Relaxed structures: P63/mmc Ho(10-10) on F-43m BeTe(110)

8 cells of Ho(10-10) on 7 of BeTe(110), with [1-21-1] along [1-1-4]; the film is strained by +0.2% and −1.2% in the plane and +0.3% along its normal. The learned potential PET-MAD placed the film on the substrate, for up to three pairs of terminations. DFT then relaxed up to 6 Å on each side of the interface, with the rest of the substrate held and the rest of the film rigid, and the same atoms of each slab alone.

The interface (Be70Ho64Te70), relaxed in r2SCAN+rVV10:
204
Lattice="3.9915 11.2897 0 -11.9745 5.6448 0 0 0 44.8" pbc="T T F"
Te 0.005 1.301 7.17
Te -7.978 6.946 7.17
Te -3.986 6.946 7.17
Te 0.005 6.946 7.17
Te -7.978 12.59 7.17
Te -3.986 12.59 7.17
Te 0.005 12.59 7.17
Be -1.991 2.413 7.811
Be -9.974 8.058 7.811
Be -5.982 8.058 7.811
Be -1.991 8.058 7.811
Be 2.001 8.058 7.811
Be -5.982 13.702 7.811
Be -1.991 13.702 7.811
Be 0.002 0.013 9.251
Te -5.985 4.237 9.334
Te -1.993 4.237 9.334
Be -7.981 5.658 9.251
Be -3.989 5.658 9.251
Be 0.002 5.658 9.251
Te -9.976 9.882 9.334
Te -5.985 9.881 9.334
Te -1.993 9.881 9.334
Te 1.998 9.881 9.334
Be -7.981 11.303 9.251
Be -3.989 11.303 9.251
Be 0.002 11.303 9.251
Te -5.985 15.526 9.334
Te 0.002 1.399 11.298
Be -1.994 2.812 11.324
Te -7.981 7.044 11.298
Te -3.99 7.044 11.298
Te 0.002 7.044 11.298
Be -9.977 8.457 11.324
Be -5.985 8.457 11.324
Be -1.994 8.457 11.324
Be 1.998 8.457 11.324
Te -7.981 12.689 11.298
Te -3.99 12.689 11.298
Te 0.002 12.689 11.298
Be -5.985 14.102 11.324
Be -1.994 14.102 11.324
Be 0 0 13.295
Te -5.987 4.234 13.295
Te -1.996 4.234 13.295
Be -7.983 5.645 13.295
Be -3.991 5.645 13.295
Be 0 5.645 13.295
Te -9.979 9.879 13.295
Te -5.987 9.879 13.295
Te -1.996 9.878 13.295
Te 1.996 9.879 13.295
Be -7.983 11.29 13.295
Be -3.992 11.29 13.295
Be 0 11.29 13.295
Te -5.987 15.523 13.295
Te 0 1.411 15.29
Be -5.987 2.822 15.29
Be -1.996 2.822 15.29
Te -7.983 7.056 15.29
Te -3.992 7.056 15.29
Te 0 7.056 15.29
Be -9.979 8.467 15.29
Be -5.987 8.467 15.29
Be -1.996 8.467 15.29
Be 1.996 8.467 15.29
Te -7.983 12.701 15.29
Te -3.992 12.701 15.29
Te 0 12.701 15.29
Be -5.987 14.112 15.29
Be 0 0 17.286
Te -5.987 4.234 17.286
Te -1.996 4.234 17.286
Be -7.983 5.645 17.286
Be -3.991 5.645 17.286
Be 0 5.645 17.286
Te -9.979 9.879 17.286
Te -5.987 9.879 17.286
Te -1.996 9.878 17.286
Te 1.996 9.879 17.286
Be -7.983 11.29 17.286
Be -3.992 11.29 17.286
Be 0 11.29 17.286
Te -5.987 15.523 17.286
Te 0 1.411 19.282
Be -5.987 2.822 19.282
Be -1.996 2.822 19.282
Te -7.983 7.056 19.282
Te -3.992 7.056 19.282
Te 0 7.056 19.282
Be -9.979 8.467 19.282
Be -5.987 8.467 19.282
Be -1.996 8.467 19.282
Be 1.996 8.467 19.282
Te -7.983 12.701 19.282
Te -3.992 12.701 19.282
Te 0 12.701 19.282
Be -5.987 14.112 19.282
Te -5.947 4.291 21.217
Be 3.974 11.25 21.228
Be -7.984 11.255 21.245
Be -4 11.272 21.25
Te -5.986 15.559 21.235
Te -1.992 4.241 21.296
Be -7.96 5.673 21.312
Be -3.954 5.688 21.318
Te -5.981 9.849 21.28
Te -10.001 9.894 21.259
Te -2.02 9.868 21.266
Te 1.979 9.851 21.298
Be -0.02 11.249 21.252
Be -0.025 5.698 21.357
Be -5.955 2.837 23.117
Be -9.969 8.387 23.149
Te -3.983 12.833 23.118
Te 0.003 1.348 23.211
Be -1.994 2.724 23.196
Te -8.002 12.695 23.22
Be -6.011 14.143 23.178
Be -5.906 8.429 23.271
Be 1.93 8.416 23.292
Be -2.033 8.495 23.264
Te -0.002 12.636 23.26
Te -3.935 6.988 23.427
Te -7.96 7.061 23.385
Te -0.075 7.067 23.434
Te -6.068 4.222 25.09
Te -9.954 9.834 25.133
Te -5.665 10.201 25.106
Be -7.896 11.032 25.053
Te -2.17 10.113 25.239
Te -5.984 15.456 25.234
Be -0.142 0.175 25.317
Be 0.136 11.284 25.307
Te -2.024 3.7 25.403
Be -3.929 12.055 25.388
Te 2.005 9.676 25.466
Be -3.803 5.578 25.617
Be -8.03 5.78 25.619
Be -9.352 12.144 26.028
Ho -0.2 6.13 26.599
Ho -1.378 13.064 26.841
Ho -7.137 8.478 26.933
Ho -6.725 12.683 26.92
Ho 0.452 2.514 27.122
Ho -0.493 9.764 27.619
Ho -5.849 5.514 27.7
Ho -7.599 16.036 27.741
Ho 1.673 12.164 27.84
Ho -4.218 14.478 27.813
Ho -3.388 7.639 27.921
Ho -3.909 11.003 28.021
Ho -2.744 4.353 28.22
Ho 2.166 8.09 28.242
Ho -9.36 10.508 28.221
Ho -8.969 6.541 28.448
Ho -5.608 3.513 30.145
Ho -0.046 4.392 30.119
Ho -0.721 7.651 30.075
Ho -6.598 10.711 30.124
Ho -1.172 11.535 30.13
Ho -6.918 14.156 30.136
Ho -6.086 7.394 30.193
Ho 0.298 0.958 30.329
Ho 1.797 10.033 30.916
Ho -2.616 2.318 31.127
Ho -3.518 9.328 31.133
Ho -4.111 12.763 31.14
Ho -8.489 5.032 31.211
Ho -3.244 5.787 31.174
Ho -9.099 8.623 31.163
Ho -9.552 12.18 31.269
Ho 0.142 2.605 33.241
Ho -5.845 5.427 33.241
Ho -0.357 6.133 33.241
Ho -6.344 8.955 33.241
Ho -0.856 9.661 33.241
Ho -6.843 12.483 33.241
Ho -1.355 13.189 33.241
Ho -7.342 16.011 33.241
Ho -2.853 4.019 34.348
Ho -8.84 6.841 34.348
Ho -3.352 7.547 34.348
Ho 2.137 8.253 34.348
Ho -9.339 10.369 34.348
Ho -3.851 11.075 34.348
Ho 1.637 11.781 34.348
Ho -4.35 14.603 34.348
Ho -5.597 3.659 36.322
Ho -0.108 4.365 36.322
Ho -11.584 6.482 36.322
Ho -6.096 7.187 36.322
Ho -0.607 7.893 36.322
Ho -6.595 10.715 36.322
Ho -1.106 11.421 36.322
Ho -7.093 14.243 36.322
Ho -2.605 2.251 37.466
Ho -8.592 5.073 37.466
Ho -3.103 5.779 37.466
Ho -9.091 8.601 37.466
Ho -3.603 9.307 37.466
Ho 1.886 10.013 37.466
Ho -9.59 12.13 37.466
Ho -4.101 12.835 37.466

The strained slab of P63/mmc Ho(10-10) alone (Ho64), relaxed in r2SCAN+rVV10:
64
Lattice="3.9915 11.2897 0 -11.9745 5.6448 0 0 0 24" pbc="T T F"
Ho 0.127 2.623 6.9
Ho -5.857 5.446 6.9
Ho -0.373 6.151 6.899
Ho -6.357 8.974 6.899
Ho -0.87 9.679 6.9
Ho -6.857 12.502 6.899
Ho -1.368 13.207 6.899
Ho -7.357 16.03 6.899
Ho -2.865 4.034 7.997
Ho -8.852 6.857 7.995
Ho -3.364 7.562 7.997
Ho 2.124 8.267 7.995
Ho -9.352 10.384 7.995
Ho -3.863 11.091 7.996
Ho 1.625 11.795 7.996
Ho -4.362 14.619 7.995
Ho -5.61 3.681 9.883
Ho -0.121 4.388 9.883
Ho -11.596 6.504 9.883
Ho -6.109 7.21 9.883
Ho -0.62 7.915 9.883
Ho -6.607 10.738 9.883
Ho -1.119 11.443 9.883
Ho -7.106 14.266 9.883
Ho -2.615 2.271 10.973
Ho -8.602 5.094 10.973
Ho -3.116 5.799 10.973
Ho -9.102 8.621 10.973
Ho -3.613 9.327 10.973
Ho 1.875 10.032 10.972
Ho -9.6 12.149 10.972
Ho -4.113 12.855 10.973
Ho 0.129 2.623 13.076
Ho -5.858 5.445 13.076
Ho -0.369 6.151 13.076
Ho -6.357 8.973 13.076
Ho -0.868 9.679 13.076
Ho -6.856 12.501 13.076
Ho -1.367 13.207 13.076
Ho -7.355 16.029 13.076
Ho -2.865 4.037 14.183
Ho -8.853 6.859 14.183
Ho -3.364 7.565 14.183
Ho 2.124 8.271 14.183
Ho -9.352 10.387 14.183
Ho -3.863 11.093 14.183
Ho 1.625 11.799 14.183
Ho -4.362 14.621 14.183
Ho -5.609 3.677 16.157
Ho -0.121 4.383 16.157
Ho -11.596 6.5 16.157
Ho -6.108 7.205 16.157
Ho -0.62 7.911 16.157
Ho -6.607 10.733 16.157
Ho -1.119 11.439 16.157
Ho -7.106 14.261 16.157
Ho -2.617 2.269 17.301
Ho -8.604 5.091 17.301
Ho -3.116 5.797 17.301
Ho -9.103 8.62 17.301
Ho -3.615 9.325 17.301
Ho 1.873 10.031 17.301
Ho -9.602 12.147 17.301
Ho -4.114 12.853 17.301
